Relaxed structures from a DFT study of Co(acac)2 adsorbed on Si-terminated CoSi2(111) precovered with 4.0 Si per nm²

They can include metastable forms and reference structures, such as a clean host or a free molecule. Learned potentials proposed many of the starting structures, and made any amorphous part.

A slab (C10Co49H14O4Si102, net moment 1.5 μB), relaxed in rev-vdW-DF2 with the first 72 atoms held:
179
Lattice="13.1029 0 0 -6.5515 11.3475 0 0 0 30" pbc="T T F"
Si 4.368 0 6
Si 10.919 0 6
Si 1.092 1.891 6
Si 7.643 1.891 6
Si -2.184 3.783 6
Si 4.368 3.783 6
Si 1.092 5.674 6
Si 7.643 5.674 6
Si -2.184 7.565 6
Si 4.368 7.565 6
Si -5.46 9.456 6
Si 1.092 9.456 6
Co 2.184 0 6.772
Co 8.735 0 6.772
Co -1.092 1.891 6.772
Co 5.46 1.891 6.772
Co 2.184 3.783 6.772
Co 8.735 3.783 6.772
Co -1.092 5.674 6.772
Co 5.459 5.674 6.772
Co -4.368 7.565 6.772
Co 2.184 7.565 6.772
Co -1.092 9.456 6.772
Co 5.459 9.456 6.772
Si 0 0 7.544
Si 6.551 0 7.544
Si 3.276 1.891 7.544
Si 9.827 1.891 7.544
Si 0 3.783 7.544
Si 6.551 3.783 7.544
Si -3.276 5.674 7.544
Si 3.276 5.674 7.544
Si 0 7.565 7.544
Si 6.551 7.565 7.544
Si -3.276 9.456 7.544
Si 3.276 9.456 7.544
Si 2.184 0 9.088
Si 8.735 0 9.088
Si -1.092 1.891 9.088
Si 5.46 1.891 9.088
Si 2.184 3.783 9.088
Si 8.735 3.783 9.088
Si -1.092 5.674 9.088
Si 5.459 5.674 9.088
Si -4.368 7.565 9.088
Si 2.184 7.565 9.088
Si -1.092 9.456 9.088
Si 5.459 9.456 9.088
Co 0 0 9.861
Co 6.551 0 9.861
Co 3.276 1.891 9.861
Co 9.827 1.891 9.861
Co 0 3.783 9.861
Co 6.551 3.783 9.861
Co -3.276 5.674 9.861
Co 3.276 5.674 9.861
Co 0 7.565 9.861
Co 6.551 7.565 9.861
Co -3.276 9.456 9.861
Co 3.276 9.456 9.861
Si 4.368 0 10.633
Si 10.919 0 10.633
Si 1.092 1.891 10.633
Si 7.643 1.891 10.633
Si -2.184 3.783 10.633
Si 4.368 3.783 10.633
Si 1.092 5.674 10.633
Si 7.643 5.674 10.633
Si -2.184 7.565 10.633
Si 4.368 7.565 10.633
Si -5.46 9.456 10.633
Si 1.092 9.456 10.633
Si 6.566 0.021 12.183
Si 3.285 1.893 12.177
Si 9.822 1.909 12.174
Si -0.013 3.801 12.175
Si 6.565 3.797 12.176
Si -3.273 5.69 12.174
Si 3.241 5.676 12.192
Si -0.015 7.566 12.181
Si 6.568 7.556 12.178
Si -3.264 9.442 12.179
Si 3.274 9.45 12.171
Si -6.522 11.322 12.183
Co 4.372 0.003 12.928
Co 1.104 1.899 12.92
Co 4.369 3.784 12.922
Co 4.368 7.562 12.92
Co 1.095 9.453 12.938
Co 4.377 11.341 12.901
Co 7.657 1.927 12.986
Co 10.9 3.811 12.96
Co 1.051 5.682 13.001
Co 7.67 5.678 12.968
Co -2.188 7.559 12.978
Co -5.436 9.429 12.974
Si -1.091 1.894 13.587
Si 8.746 0.006 13.66
Si 5.468 1.9 13.697
Si 2.179 3.791 13.695
Si 5.461 5.675 13.654
Si 2.179 7.576 13.698
Si 5.463 9.443 13.674
Si -1.082 9.473 13.688
Si -4.353 11.339 13.694
Si 8.742 3.807 13.804
Si -1.12 5.686 13.807
Si -4.352 7.554 13.802
Si 4.4 0.041 15.24
Si 1.156 1.864 15.214
Si 4.326 3.781 15.217
Si 4.315 7.573 15.229
Si 4.415 11.299 15.195
Si 7.654 1.944 15.315
Si -2.165 3.791 15.254
Si 1.013 5.684 15.336
Si 7.62 5.677 15.271
Si -2.158 7.612 15.29
Si -5.434 9.416 15.299
Si 1.133 9.521 15.272
Co -1.033 1.87 15.818
Co 8.794 0.033 15.928
Co 5.408 5.674 15.914
Co 5.463 1.911 15.993
Co 2.167 3.788 16.002
Co 2.156 7.584 15.99
Co 5.451 9.429 15.969
Co -1.037 9.539 15.966
Co -4.342 11.336 16
Co 8.771 3.826 16.203
Co -1.181 5.659 16.227
Co -4.351 7.554 16.194
Si 9.92 1.833 16.546
Si 3.28 1.907 16.65
Si 3.255 5.686 16.611
Si -6.543 11.334 16.561
Si 0.041 3.681 16.715
Si 6.433 3.8 16.738
Si 6.446 7.553 16.71
Si -3.202 9.54 16.73
Si 3.263 9.488 16.735
Si 6.639 0.067 16.781
Si 9.781 5.709 16.819
Si 0.023 7.659 16.767
Si -1.366 4.382 18.425
Si 7.868 4.473 18.423
Si -3.287 7.964 18.448
O 7.155 0.291 18.526
Co 9.507 0.711 18.533
Si 9.659 3.06 18.541
Si -1.215 6.692 18.521
Si 7.801 6.887 18.493
O 3.059 9.84 18.478
H 4.537 0.871 18.859
H -1.788 10.472 18.94
O 11.534 0.445 18.978
H 2.989 7.222 19.039
C 4.963 0.064 19.486
C 3.679 9.185 19.495
C 6.425 0.268 19.638
H -5.535 10.476 19.667
C 5.475 10.905 19.719
C 3.021 7.914 19.9
H 0.62 0.815 20.108
C 4.809 9.676 20.077
H 1.969 8.11 20.166
C -6.232 11.116 20.241
H 4.448 0.04 20.453
O 9.328 0.662 20.49
H 3.538 7.434 20.74
C 6.975 0.431 20.897
H 5.269 9.07 20.859
C 8.336 0.6 21.271
H -6.15 10.82 21.297
H 6.259 0.403 21.717
C 8.663 0.724 22.741
H 9.522 0.08 22.977
H 8.969 1.761 22.95
H 7.817 0.467 23.389

A slab (C10Co49H14O4Si102, net moment 2 μB), relaxed in rev-vdW-DF2 with the first 72 atoms held:
179
Lattice="13.1029 0 0 -6.5515 11.3475 0 0 0 30" pbc="T T F"
Si 4.368 0 6
Si 10.919 0 6
Si 1.092 1.891 6
Si 7.643 1.891 6
Si -2.184 3.783 6
Si 4.368 3.783 6
Si 1.092 5.674 6
Si 7.643 5.674 6
Si -2.184 7.565 6
Si 4.368 7.565 6
Si -5.46 9.456 6
Si 1.092 9.456 6
Co 2.184 0 6.772
Co 8.735 0 6.772
Co -1.092 1.891 6.772
Co 5.46 1.891 6.772
Co 2.184 3.783 6.772
Co 8.735 3.783 6.772
Co -1.092 5.674 6.772
Co 5.459 5.674 6.772
Co -4.368 7.565 6.772
Co 2.184 7.565 6.772
Co -1.092 9.456 6.772
Co 5.459 9.456 6.772
Si 0 0 7.544
Si 6.551 0 7.544
Si 3.276 1.891 7.544
Si 9.827 1.891 7.544
Si 0 3.783 7.544
Si 6.551 3.783 7.544
Si -3.276 5.674 7.544
Si 3.276 5.674 7.544
Si 0 7.565 7.544
Si 6.551 7.565 7.544
Si -3.276 9.456 7.544
Si 3.276 9.456 7.544
Si 2.184 0 9.088
Si 8.735 0 9.088
Si -1.092 1.891 9.088
Si 5.46 1.891 9.088
Si 2.184 3.783 9.088
Si 8.735 3.783 9.088
Si -1.092 5.674 9.088
Si 5.459 5.674 9.088
Si -4.368 7.565 9.088
Si 2.184 7.565 9.088
Si -1.092 9.456 9.088
Si 5.459 9.456 9.088
Co 0 0 9.861
Co 6.551 0 9.861
Co 3.276 1.891 9.861
Co 9.827 1.891 9.861
Co 0 3.783 9.861
Co 6.551 3.783 9.861
Co -3.276 5.674 9.861
Co 3.276 5.674 9.861
Co 0 7.565 9.861
Co 6.551 7.565 9.861
Co -3.276 9.456 9.861
Co 3.276 9.456 9.861
Si 4.368 0 10.633
Si 10.919 0 10.633
Si 1.092 1.891 10.633
Si 7.643 1.891 10.633
Si -2.184 3.783 10.633
Si 4.368 3.783 10.633
Si 1.092 5.674 10.633
Si 7.643 5.674 10.633
Si -2.184 7.565 10.633
Si 4.368 7.565 10.633
Si -5.46 9.456 10.633
Si 1.092 9.456 10.633
Si 6.562 0.028 12.177
Si 3.279 1.887 12.174
Si 9.845 1.897 12.169
Si -0.018 3.798 12.178
Si 6.567 3.796 12.165
Si -3.268 5.687 12.172
Si 3.243 5.687 12.187
Si -0.02 7.565 12.176
Si 6.569 7.559 12.184
Si -3.282 9.433 12.188
Si 3.28 9.456 12.166
Si -6.521 11.315 12.174
Co 1.101 1.897 12.92
Co 4.371 3.784 12.91
Co 4.365 7.574 12.925
Co 1.088 9.457 12.916
Co -2.185 11.341 12.911
Co 4.401 11.327 12.939
Co 7.669 1.939 12.986
Co 10.901 3.809 12.977
Co 1.053 5.685 12.991
Co 7.678 5.67 12.976
Co -2.184 7.554 12.991
Co 7.652 9.425 13.014
Si 8.751 0.002 13.608
Si -1.081 1.889 13.612
Si 5.459 5.68 13.616
Si 5.461 1.891 13.669
Si 2.172 3.795 13.676
Si 2.172 7.585 13.696
Si -1.086 9.478 13.696
Si -4.36 11.336 13.69
Si 8.755 3.805 13.812
Si -1.108 5.685 13.809
Si -4.352 7.555 13.807
Si 5.471 9.423 13.757
Si 4.36 0.032 15.219
Si 1.157 1.869 15.212
Si 4.304 3.772 15.194
Si 4.292 7.563 15.224
Si 1.077 9.525 15.225
Si 4.439 11.245 15.23
Si 7.629 1.968 15.302
Si -2.149 3.78 15.263
Si 1.038 5.695 15.324
Si 7.628 5.653 15.267
Si -2.14 7.618 15.3
Si 7.599 9.411 15.363
Co 8.751 0.047 15.847
Co -1.029 1.841 15.859
Co 5.39 5.672 15.861
Co 5.429 1.896 15.953
Co 2.181 3.788 15.975
Co 2.141 7.614 15.999
Co -1.057 9.56 15.992
Co -4.38 11.322 15.987
Co -1.122 5.64 16.246
Co -4.348 7.531 16.192
Co 5.376 9.34 16.19
Co 8.794 3.829 16.318
Si 9.924 1.797 16.496
Si 3.262 1.882 16.649
Si 6.387 3.789 16.648
Si 3.238 5.697 16.607
Si 0.064 3.67 16.677
Si 6.48 7.48 16.675
Si 3.175 9.526 16.668
Si -6.545 11.342 16.707
Si 6.654 0.109 16.786
Si -3.249 5.745 16.769
Si 0.036 7.706 16.81
Si -3.219 9.545 16.762
C 4.912 9.609 18.241
Si 9.962 3.262 18.305
O 3.495 10.116 18.263
O 7.284 0.523 18.446
Si 7.709 4.462 18.364
Si -1.285 6.681 18.445
Co 9.448 0.709 18.477
Si 7.787 6.828 18.468
Si -3.334 7.969 18.493
C 5.979 10.646 18.532
Si -1.043 4.381 18.599
H 6.911 10.121 18.803
H 4.619 0.156 18.856
H 4.219 7.683 18.993
C 4.858 8.525 19.306
C 12.303 0.442 19.4
H 1.244 1.118 19.362
C 6.471 1.085 19.419
O 11.177 0.978 19.551
O 9.124 2.521 19.622
H 5.855 8.136 19.552
C 5.271 0.252 19.743
C 7.865 3.223 19.903
C 6.73 2.264 20.029
H -0.973 10.578 20.022
C 0.4 1.055 20.07
H 4.419 8.966 20.22
H 0.161 2.053 20.455
H 4.684 0.692 20.559
H 5.981 2.564 20.768
H 0.723 0.408 20.903
H 8.906 4.718 21.096
C 8.067 4.013 21.194
H 7.161 4.588 21.441
H 8.285 3.32 22.023

A slab (C10Co49H14O4Si102, net moment 2.3 μB), relaxed in rev-vdW-DF2 with the first 72 atoms held:
179
Lattice="13.1029 0 0 -6.5515 11.3475 0 0 0 30" pbc="T T F"
Si 4.368 0 6
Si 10.919 0 6
Si 1.092 1.891 6
Si 7.643 1.891 6
Si -2.184 3.783 6
Si 4.368 3.783 6
Si 1.092 5.674 6
Si 7.643 5.674 6
Si -2.184 7.565 6
Si 4.368 7.565 6
Si -5.46 9.456 6
Si 1.092 9.456 6
Co 2.184 0 6.772
Co 8.735 0 6.772
Co -1.092 1.891 6.772
Co 5.46 1.891 6.772
Co 2.184 3.783 6.772
Co 8.735 3.783 6.772
Co -1.092 5.674 6.772
Co 5.459 5.674 6.772
Co -4.368 7.565 6.772
Co 2.184 7.565 6.772
Co -1.092 9.456 6.772
Co 5.459 9.456 6.772
Si 0 0 7.544
Si 6.551 0 7.544
Si 3.276 1.891 7.544
Si 9.827 1.891 7.544
Si 0 3.783 7.544
Si 6.551 3.783 7.544
Si -3.276 5.674 7.544
Si 3.276 5.674 7.544
Si 0 7.565 7.544
Si 6.551 7.565 7.544
Si -3.276 9.456 7.544
Si 3.276 9.456 7.544
Si 2.184 0 9.088
Si 8.735 0 9.088
Si -1.092 1.891 9.088
Si 5.46 1.891 9.088
Si 2.184 3.783 9.088
Si 8.735 3.783 9.088
Si -1.092 5.674 9.088
Si 5.459 5.674 9.088
Si -4.368 7.565 9.088
Si 2.184 7.565 9.088
Si -1.092 9.456 9.088
Si 5.459 9.456 9.088
Co 0 0 9.861
Co 6.551 0 9.861
Co 3.276 1.891 9.861
Co 9.827 1.891 9.861
Co 0 3.783 9.861
Co 6.551 3.783 9.861
Co -3.276 5.674 9.861
Co 3.276 5.674 9.861
Co 0 7.565 9.861
Co 6.551 7.565 9.861
Co -3.276 9.456 9.861
Co 3.276 9.456 9.861
Si 4.368 0 10.633
Si 10.919 0 10.633
Si 1.092 1.891 10.633
Si 7.643 1.891 10.633
Si -2.184 3.783 10.633
Si 4.368 3.783 10.633
Si 1.092 5.674 10.633
Si 7.643 5.674 10.633
Si -2.184 7.565 10.633
Si 4.368 7.565 10.633
Si -5.46 9.456 10.633
Si 1.092 9.456 10.633
Si 6.566 0.032 12.188
Si 3.275 1.899 12.178
Si 9.823 1.901 12.176
Si -0.013 3.79 12.179
Si 6.564 3.788 12.175
Si -3.269 5.672 12.176
Si 3.257 5.675 12.181
Si -0.016 7.564 12.179
Si 6.577 7.556 12.181
Si -3.275 9.459 12.176
Si 3.279 9.456 12.178
Si -6.533 11.334 12.189
Co 4.367 0.013 12.928
Co 10.918 0 12.918
Co 1.098 1.896 12.931
Co 4.367 3.781 12.937
Co -2.204 7.568 12.943
Co 4.376 7.57 12.927
Co 1.096 9.458 12.916
Co 7.66 1.93 13.005
Co 10.902 3.788 12.954
Co 1.07 5.681 12.958
Co 7.676 5.664 12.976
Co -5.44 9.44 12.977
Si 5.459 5.671 13.621
Si 2.196 0.003 13.707
Si 8.741 0.007 13.688
Si -1.089 1.892 13.663
Si 5.458 1.906 13.704
Si 2.169 3.796 13.719
Si -1.109 5.677 13.734
Si 2.179 7.561 13.694
Si -1.087 9.466 13.666
Si 5.471 9.453 13.687
Si 8.759 3.798 13.825
Si -4.358 7.56 13.789
Si 4.405 0.034 15.235
Si 1.131 1.873 15.234
Si 4.297 3.784 15.249
Si -2.173 7.6 15.241
Si 4.324 7.581 15.235
Si 1.12 9.477 15.216
Si 4.392 11.317 15.213
Si 7.682 1.953 15.335
Si -2.146 3.758 15.263
Si 1.053 5.678 15.294
Si 7.654 5.664 15.281
Si -5.42 9.434 15.306
Co -1.048 1.842 15.93
Co 5.426 5.679 15.86
Co -1.048 9.482 15.938
Co 2.232 0.006 16.012
Co 8.751 0.002 15.977
Co 5.456 1.916 15.999
Co 2.142 3.802 16.046
Co -1.113 5.671 16.044
Co 2.165 7.564 15.997
Co 5.465 9.452 15.985
Co -4.353 7.548 16.183
Co 8.824 3.838 16.251
Si 6.565 0.021 16.629
Si 3.278 9.458 16.642
Si -6.518 11.328 16.621
Si 9.899 1.784 16.697
Si 6.45 3.804 16.708
Si 3.281 5.693 16.705
Si 6.465 7.557 16.661
Si -3.188 9.538 16.743
Si 3.271 1.922 16.756
Si 0.013 3.715 16.789
Si -3.219 5.733 16.771
Si 0.034 7.625 16.764
Si 7.855 4.529 18.388
O 3.506 5.282 18.404
Si -1.301 6.489 18.369
Si -3.279 7.902 18.415
Co 2.324 3.395 18.459
Si 7.748 6.937 18.502
Si 9.69 3.157 18.552
Si -1.271 4.186 18.696
H 4.536 7.768 18.786
O 1.157 1.887 19.268
C 4.143 5.769 19.47
O 3.861 2.799 19.637
C 4.103 7.245 19.656
H 3.049 7.564 19.721
H 11.42 0.867 19.755
C 0.112 2.015 19.93
H 6.366 11.242 19.925
O 1.629 4.518 20.082
C 12.398 0.798 20.265
C 4.689 3.47 20.306
C 4.76 4.907 20.341
C -0.406 3.332 20.376
H 6.501 2.375 20.497
H 4.645 7.551 20.559
C 0.578 4.361 20.728
C 5.666 2.687 21.147
H -1.222 3.241 21.105
H 5.333 5.354 21.154
H 12.197 0.743 21.346
H 5.185 1.778 21.53
H -0.756 5.704 21.741
C 0.257 5.289 21.866
H 0.988 6.105 21.904
H 6.082 3.281 21.97
H 0.269 4.736 22.819

A slab (C10Co49H14O4Si102), relaxed in rev-vdW-DF2 with the first 72 atoms held:
179
Lattice="13.1029 0 0 -6.5515 11.3475 0 0 0 30" pbc="T T F"
Si 4.368 0 6
Si 10.919 0 6
Si 1.092 1.891 6
Si 7.643 1.891 6
Si -2.184 3.783 6
Si 4.368 3.783 6
Si 1.092 5.674 6
Si 7.643 5.674 6
Si -2.184 7.565 6
Si 4.368 7.565 6
Si -5.46 9.456 6
Si 1.092 9.456 6
Co 2.184 0 6.772
Co 8.735 0 6.772
Co -1.092 1.891 6.772
Co 5.46 1.891 6.772
Co 2.184 3.783 6.772
Co 8.735 3.783 6.772
Co -1.092 5.674 6.772
Co 5.459 5.674 6.772
Co -4.368 7.565 6.772
Co 2.184 7.565 6.772
Co -1.092 9.456 6.772
Co 5.459 9.456 6.772
Si 0 0 7.544
Si 6.551 0 7.544
Si 3.276 1.891 7.544
Si 9.827 1.891 7.544
Si 0 3.783 7.544
Si 6.551 3.783 7.544
Si -3.276 5.674 7.544
Si 3.276 5.674 7.544
Si 0 7.565 7.544
Si 6.551 7.565 7.544
Si -3.276 9.456 7.544
Si 3.276 9.456 7.544
Si 2.184 0 9.088
Si 8.735 0 9.088
Si -1.092 1.891 9.088
Si 5.46 1.891 9.088
Si 2.184 3.783 9.088
Si 8.735 3.783 9.088
Si -1.092 5.674 9.088
Si 5.459 5.674 9.088
Si -4.368 7.565 9.088
Si 2.184 7.565 9.088
Si -1.092 9.456 9.088
Si 5.459 9.456 9.088
Co 0 0 9.861
Co 6.551 0 9.861
Co 3.276 1.891 9.861
Co 9.827 1.891 9.861
Co 0 3.783 9.861
Co 6.551 3.783 9.861
Co -3.276 5.674 9.861
Co 3.276 5.674 9.861
Co 0 7.565 9.861
Co 6.551 7.565 9.861
Co -3.276 9.456 9.861
Co 3.276 9.456 9.861
Si 4.368 0 10.633
Si 10.919 0 10.633
Si 1.092 1.891 10.633
Si 7.643 1.891 10.633
Si -2.184 3.783 10.633
Si 4.368 3.783 10.633
Si 1.092 5.674 10.633
Si 7.643 5.674 10.633
Si -2.184 7.565 10.633
Si 4.368 7.565 10.633
Si -5.46 9.456 10.633
Si 1.092 9.456 10.633
Si 6.565 0.019 12.185
Si 3.273 1.898 12.181
Si 9.821 1.895 12.177
Si -0.02 3.799 12.184
Si 6.558 3.777 12.176
Si -3.272 5.678 12.177
Si 3.259 5.682 12.189
Si 0.003 7.568 12.173
Si 6.57 7.554 12.183
Si -3.275 9.456 12.173
Si 3.284 9.46 12.181
Si -6.541 11.338 12.189
Co 4.366 0.015 12.93
Co 10.919 0.001 12.932
Co 1.09 1.907 12.926
Co 4.366 3.783 12.926
Co 7.66 5.654 12.949
Co -2.179 7.567 12.928
Co 4.376 7.574 12.932
Co 1.11 9.464 12.934
Co 7.654 1.908 12.985
Co 10.895 3.787 12.952
Co 1.075 5.681 12.975
Co -5.45 9.443 12.97
Si 2.185 0.001 13.696
Si 8.749 0.013 13.721
Si -1.095 1.894 13.677
Si 5.464 1.908 13.711
Si 2.175 3.791 13.702
Si -1.113 5.682 13.741
Si 5.461 5.673 13.665
Si -4.349 7.551 13.729
Si 2.181 7.57 13.715
Si -1.086 9.464 13.654
Si 5.469 9.454 13.709
Si 8.737 3.785 13.801
Si 4.385 0.044 15.239
Si 1.12 1.868 15.228
Si 4.323 3.799 15.227
Si 7.62 5.66 15.246
Si -2.146 7.621 15.241
Si 4.326 7.581 15.235
Si 1.128 9.496 15.242
Si 4.404 11.317 15.236
Si 7.668 1.928 15.315
Si 10.919 3.754 15.251
Si 1.035 5.688 15.31
Si -5.419 9.41 15.308
Co 5.413 5.693 15.932
Co -1.046 9.531 15.913
Co 8.774 0.017 16.031
Co -1.053 1.863 15.952
Co 5.458 1.933 16.015
Co 2.153 3.787 16.009
Co -4.303 7.522 16.041
Co 2.164 7.584 16.025
Co 5.481 9.429 16.017
Co -4.345 11.342 15.992
Co -1.159 5.7 16.059
Co 8.742 3.795 16.201
Si 6.573 0.046 16.65
Si 3.277 1.905 16.645
Si 3.257 5.683 16.643
Si -6.528 11.335 16.64
Si 0.01 3.74 16.747
Si 6.449 3.822 16.746
Si 0.011 7.649 16.741
Si -3.214 9.51 16.734
Si 3.297 9.464 16.678
Si 9.911 1.822 16.76
Si 9.819 5.656 16.772
Si 6.504 7.542 16.751
Si 8.168 6.953 18.3
Si -1.316 4.843 18.352
Si 9.828 3.413 18.47
Si 7.848 4.559 18.468
Si -1.16 7.126 18.709
Si -3.202 8.408 18.831
H 0.97 1.895 19.18
H 1.437 9.327 19.171
H 2.71 2.097 19.581
C 1.75 1.7 19.933
H 0.974 10.871 19.963
C 1.061 9.787 20.105
H 6.294 11.259 20.128
C 1.862 0.231 20.227
H 5.88 8.019 20.309
C -5.85 10.802 20.369
O -3.495 11.128 20.383
C -0.266 9.195 20.453
H 0.592 7.225 20.647
C -0.372 7.744 20.596
O -1.262 9.957 20.563
H 1.464 2.236 20.853
Co -3.05 9.406 20.855
C 7.264 9.518 20.919
H 1.803 9.565 20.888
C 5.982 8.76 21.12
H 5.108 9.422 21.092
O -4.771 8.889 21.285
H -0.873 5.152 21.444
C -1.391 7.221 21.495
O -2.504 7.792 21.67
H 6.012 8.21 22.071
C -1.143 5.919 22.19
H -2.038 5.605 22.737
H -0.292 6.008 22.884
